Relaxed structures from a DFT study of gaseous TiCl(OH)2; name: chlorodihydroxotitanium

They can include metastable forms and fragments. An ion may have rearranged or come apart. Learned potentials proposed many of the starting structures.

The neutral form of TiCl(OH)2 (1 Cl, 2 H, 2 O and 1 Ti atoms, doublet), relaxed in ωB97X-D3(BJ):
6
pbc="F F F"
Ti -0.048 -0.355 0.126
Cl -0.195 -2.524 0.665
O 0.902 0.13 -1.305
H 1.436 0.199 -2.092
O -0.888 0.858 1.136
H -1.208 1.692 1.47

The cation of TiCl(OH)2 (1 Cl, 2 H, 2 O and 1 Ti atoms, charge +1, singlet), relaxed in ωB97X-D3(BJ):
6
pbc="F F F"
Ti 0.355 -0.324 0.388
Cl -0.241 -2.35 0.649
O 0.954 0.034 -1.174
H 1.076 0.326 -2.086
O -0.737 0.814 1.05
H -1.406 1.499 1.174

The anion of TiCl(OH)2 (1 Cl, 2 H, 2 O and 1 Ti atoms, charge -1, triplet), relaxed in ωB97X-D3(BJ):
6
pbc="F F F"
Ti -0.052 -0.266 0.115
Cl 0 -2.659 0.391
O 1.329 0.344 -1.076
H 1.362 0.103 -2.004
O -1.24 0.786 1.163
H -1.399 1.692 1.412
